Relaxed surfaces of Ca2WRe2O12 (C2/c)

Miller indices refer to the conventional cell with roughly a = 7.7 Å, b = 11.5 Å, c = 11.7 Å, beta = 109.5°. A slab's termination, or an adsorbate's site, needn't be the most stable one. Unless it was free, the lattice is the bulk crystal's, which may come from another functional.

A (11-1) slab (8 Ca, 48 O, 8 Re and 4 W atoms), relaxed in r2SCAN:
68
Lattice="6.902 0 0 -2.0915 11.5475 0 0 0 30.1882" pbc="T T F"
O 1.996 4.555 7.58
Re 1.685 4.713 9.237
O 3.534 0.656 9.439
O 1.212 6.369 9.559
O 0.443 3.585 9.69
O -0.749 9.176 9.72
O 3.43 9.898 9.901
O 3.145 4.365 10.114
O 0.638 0.326 10.172
Ca 1.445 8.534 10.405
Re 5.022 10.236 10.495
W 3.576 0.6 11.149
O 3.411 7.774 11.624
O 5.22 1.053 11.654
Ca 0.222 2.285 11.685
O 1.012 10.447 11.66
O 2.497 1.916 11.807
O 5.248 5.566 12.169
O 5.088 10.008 12.212
O 1.043 4.537 12.265
O 0.523 7.476 12.337
Ca 3.407 4.09 12.411
W -0.049 5.84 12.855
Re 3.467 7.63 13.342
O 5.657 3.281 13.612
O 2.906 6.047 13.74
Ca 0.069 9.5 13.669
O 5.061 7.891 14.002
O 2.385 8.812 13.989
O 0.642 1.344 14.084
O 3.146 0.147 14.181
O 2.894 2.955 14.405
O -0.148 5.775 14.619
Re 2.196 1.431 14.829
Re 5.631 3.162 15.359
O -1.019 10.366 15.57
O 4.933 1.639 15.784
O 4.681 4.446 16.007
O 0.283 3.249 16.104
O 3.35 7.329 16.199
O 0.674 8.25 16.186
O 2.83 10.094 16.448
Ca 5.667 6.641 16.519
O 2.17 1.312 16.576
Re 2.268 8.511 16.846
W -1.118 10.301 17.334
Ca 4.42 0.503 17.777
O 6.784 0.057 17.923
O 5.213 8.664 17.852
O 0.647 6.133 17.976
O 0.488 10.575 18.019
O 5.33 2.677 18.382
Ca 0.703 2.308 18.504
O 2.607 3.54 18.535
O 4.723 5.693 18.528
O 2.324 8.367 18.564
W 4.25 3.993 19.039
Re 0.713 5.905 19.693
Ca 4.29 7.607 19.783
O 0.287 4.267 20.016
O 4.682 0.228 20.074
O 2.305 6.243 20.288
O 0.482 1.008 20.499
O -0.418 6.965 20.468
O 4.523 9.772 20.629
O 4.293 3.938 20.749
Re 4.05 11.427 20.951
O 5.83 0.038 22.608

A (110) slab (8 Ca, 48 O, 8 Re and 4 W atoms), relaxed in r2SCAN with the first 32 atoms held:
68
Lattice="6.902 0 0 2.1136 11.5567 0 0 0 29.1878" pbc="T T F"
Ca 2.861 4.868 11.838
O 5.278 4.547 12.036
W 6.328 3.091 12.242
O 1.239 0.733 12.297
O 2.576 9.314 12.384
O 1.052 3.621 12.682
Re 2.825 1.295 12.783
O 1.427 6.67 12.849
O 6.01 11.497 12.855
Ca 8.342 11.099 13.414
O 5.73 1.936 13.497
O 5.637 6.813 13.616
O 3.382 5.323 14.224
O 7.355 8.977 14.215
O 2.855 2.033 14.343
Re 1.381 7.531 14.374
Re 4.937 5.781 14.814
O 3.463 11.279 14.845
O 5.865 4.336 14.972
O 2.937 7.99 14.963
O 7.584 6.5 15.572
O 7.491 11.376 15.691
Ca 4.879 2.213 15.774
O 7.211 1.815 16.333
O 4.891 6.642 16.339
Re 1.38 0.46 16.405
O 5.267 9.691 16.506
O 3.743 3.998 16.803
O 2.966 1.022 16.891
W 6.892 10.222 16.946
O 7.943 8.765 17.152
Ca 3.458 8.445 17.35
O 1.327 4.881 7.182
O 1.045 2.446 8.546
O 6.438 9.809 8.538
Re 1.284 4.165 8.719
O 2.792 4.433 9.536
O 3.204 9.635 9.635
O 6.97 4.933 9.711
Ca 0.705 0.442 9.847
O 2.996 0.135 10.079
Re 6.226 10.354 10.126
O 7.986 7.85 10.373
O 6.394 2.188 10.742
O 7.765 10.963 10.715
W 2.69 8.439 10.841
O 3.765 6.976 10.997
O 5.635 9.082 11.143
Ca 6.092 6.707 11.217
O 3.414 2.454 11.653
O 2.905 10.858 17.535
O 7.586 4.23 18.045
Ca 7.129 6.605 17.971
O 2.553 6.336 18.19
W 3.629 4.873 18.347
O 6.827 11.124 18.446
O 5.456 2.349 18.473
O 5.235 5.462 18.814
O 1.209 1.62 19.109
Re 6.995 2.958 19.061
Ca 3.5 1.313 19.341
O 6.25 8.379 19.477
O 3.115 3.678 19.553
O 3.527 8.879 19.652
Re 5.034 9.148 20.469
O 6.782 3.504 20.65
O 5.273 10.866 20.642
O 4.992 8.431 22.006

A (10-1) slab (12 Ca, 72 O, 12 Re and 6 W atoms), relaxed in r2SCAN with the first 58 atoms held:
102
Lattice="11.5111 0 0 0 11.7354 0 0 0 29.9658" pbc="T T F"
O 6.34 3.677 12.344
O 10.926 9.544 12.344
Ca 7.241 0.007 12.52
O 3.195 4.44 12.458
Ca 10.026 5.874 12.52
O 2.561 10.307 12.458
Re 4.256 5.8 12.566
Re 1.499 11.667 12.566
O 2.41 1.387 12.739
O 3.346 7.255 12.739
O 11.231 2.244 12.801
O 6.036 8.111 12.801
O 5.475 1.164 13.559
O 8.165 2.02 13.621
O 0.28 7.032 13.559
O 9.101 7.888 13.621
Ca 1.485 3.401 13.84
Re 7.255 3.476 13.794
Ca 4.27 9.269 13.84
Re 10.012 9.343 13.794
O 8.316 4.836 13.902
O 8.95 10.703 13.902
O 5.171 5.599 14.016
O 0.585 11.466 14.016
O 10.99 4.636 14.721
O 6.277 10.504 14.721
O 2.311 5.445 14.9
O 3.445 11.313 14.9
W 4.434 1.089 14.983
W 1.322 6.956 14.983
O 3.445 2.6 15.066
O 2.311 8.467 15.066
O 6.277 3.409 15.245
O 10.99 9.277 15.245
O 0.585 2.446 15.95
O 5.171 8.314 15.95
O 8.95 3.209 16.063
Ca 4.27 4.644 16.126
O 8.316 9.077 16.063
Ca 1.485 10.512 16.126
Re 10.012 4.569 16.172
Re 7.255 10.437 16.172
O 8.165 0.157 16.345
O 9.101 6.025 16.345
O 5.475 1.013 16.407
O 0.28 6.881 16.407
O 2.41 0.79 17.226
O 6.036 5.802 17.164
O 3.346 6.658 17.226
O 11.231 11.669 17.164
Re 1.499 2.246 17.399
Ca 7.241 2.171 17.446
Ca 10.026 8.038 17.446
Re 4.256 8.113 17.399
O 2.561 3.606 17.508
O 3.195 9.473 17.508
O 10.926 4.369 17.621
O 6.34 10.236 17.621
O 6.03 0.798 7.725
O 11.236 6.666 7.725
O 8.774 5.827 8.721
O 8.493 11.695 8.721
Re 7.076 0.916 9.05
Re 10.191 6.783 9.05
O 7.443 2.608 9.31
O 9.823 8.476 9.31
O 11.037 2.373 9.967
O 6.23 8.241 9.967
Ca 7.357 4.744 10.307
Ca 9.91 10.611 10.307
O 6.25 0.295 10.452
O 11.017 6.163 10.452
O 5.261 5.81 11.15
O 0.495 11.678 11.15
O 9.079 0.799 11.32
O 8.188 6.667 11.32
W 10.115 2.304 11.409
W 7.152 8.172 11.409
O 9.191 3.873 11.479
O 8.075 9.741 11.479
O 8.075 4.172 18.487
O 9.191 10.04 18.487
O 9.079 1.378 18.646
W 7.152 5.741 18.557
O 8.188 7.246 18.646
W 10.115 11.609 18.557
O 0.495 2.235 18.816
O 5.261 8.103 18.816
O 6.25 1.882 19.514
O 11.017 7.75 19.514
Ca 9.91 3.302 19.658
Ca 7.357 9.169 19.658
O 6.23 5.672 19.999
O 11.037 11.54 19.999
O 9.823 5.437 20.656
O 7.443 11.305 20.656
Re 7.076 1.262 20.915
Re 10.191 7.13 20.915
O 8.493 2.218 21.244
O 8.774 8.086 21.244
O 6.03 1.379 22.241
O 11.236 7.247 22.241

A (111) slab (12 Ca, 72 O, 12 Re and 6 W atoms), relaxed in r2SCAN:
102
Lattice="6.902 0 0 -0.5833 14.6458 0 0 0 31.4165" pbc="T T F"
O 5.431 12.596 7.283
O 1.318 2.549 7.352
O 3.204 7.491 7.634
O 3.572 11.344 8.942
Re 5.176 12.009 8.85
Re 1.239 2.6 9.042
O 1.034 6.255 9.04
W 2.602 7.107 9.189
O 6.442 10.864 9.232
O 6.76 3.534 9.559
O 1.169 0.975 9.667
O 2.661 3.367 9.674
O 5.35 13.335 9.969
O 3.848 6.073 10.054
O 2.366 8.642 10.105
Ca 6.102 5.713 10.235
Ca 1.615 10.669 10.335
Ca -0.059 14.324 11.488
Ca 2.943 4.584 11.638
O 3.444 11.61 11.59
O 6.171 1.56 11.723
O 1.456 6.541 11.767
O 5.229 4.304 11.958
O 0.43 9.232 11.987
O 2.337 14.122 12.018
O 0.569 12.017 12.225
O 5.676 7.012 12.341
O 3.422 2.245 12.413
O 1.027 3.646 12.588
W 6.271 3.024 12.672
Re 1.397 8.004 12.722
Re 3.41 12.935 12.684
O 4.989 13.653 12.874
O 2.948 8.701 13.041
O 3.425 5.983 13.609
O 1.193 0.979 13.666
O 5.248 10.862 13.74
Re 2.786 1.678 13.903
Re 4.997 6.635 13.886
W -0.019 11.514 13.868
O 2.836 12.341 14.2
O 0.724 7.589 14.261
O 5.783 2.597 14.36
O 3.853 0.473 14.528
O 5.912 5.401 14.674
O 1.019 10.3 14.719
O 4.946 8.069 14.886
O -0.134 12.959 14.874
O 2.824 3.022 14.992
Ca 3.449 10.086 15.056
Ca 6.204 0.345 15.188
Ca 4.903 3.796 16.228
O 1.381 1.119 16.425
Ca 0.173 8.701 16.361
O 3.756 5.828 16.542
O 5.578 10.718 16.53
O 2.602 8.487 16.697
O 4.612 13.386 16.743
O 0.352 3.668 16.888
O 5.324 1.545 17.057
O 0.786 6.446 17.217
O 2.898 11.198 17.156
Re 1.419 2.463 17.513
W 3.641 7.273 17.548
Re 5.527 12.152 17.531
O 5.275 7.925 17.676
O 3.012 3.163 17.751
O 0.197 12.804 17.807
O 0.674 10.086 18.375
O 5.535 5.135 18.542
W 4.836 1.117 18.744
Re 0.212 5.852 18.732
Re 2.224 10.783 18.694
O 3.178 0.495 18.829
O 0.783 1.896 19.004
O 4.848 11.775 19.076
O 3.053 6.771 19.191
O 1.285 4.665 19.399
O 3.192 9.555 19.43
O 5.295 14.483 19.459
O 2.165 12.246 19.65
O 4.936 2.582 19.694
O 0.178 7.177 19.827
Ca 0.679 14.203 19.778
Ca 3.681 4.463 19.929
Ca 2.007 8.118 21.081
Ca 4.422 13.074 21.182
O 1.256 10.145 21.311
O 5.174 5.453 21.448
O -0.227 12.714 21.362
O 1.544 0.774 21.743
O 3.036 3.167 21.749
O 4.347 0.607 21.858
O 4.082 7.923 22.185
W 1.02 11.68 22.227
Re 2.966 1.541 22.375
O 2.588 12.532 22.377
O 0.049 7.443 22.474
Re 5.348 6.778 22.566
O 0.418 11.296 23.782
O 2.887 1.593 24.065
O 5.093 6.191 24.134
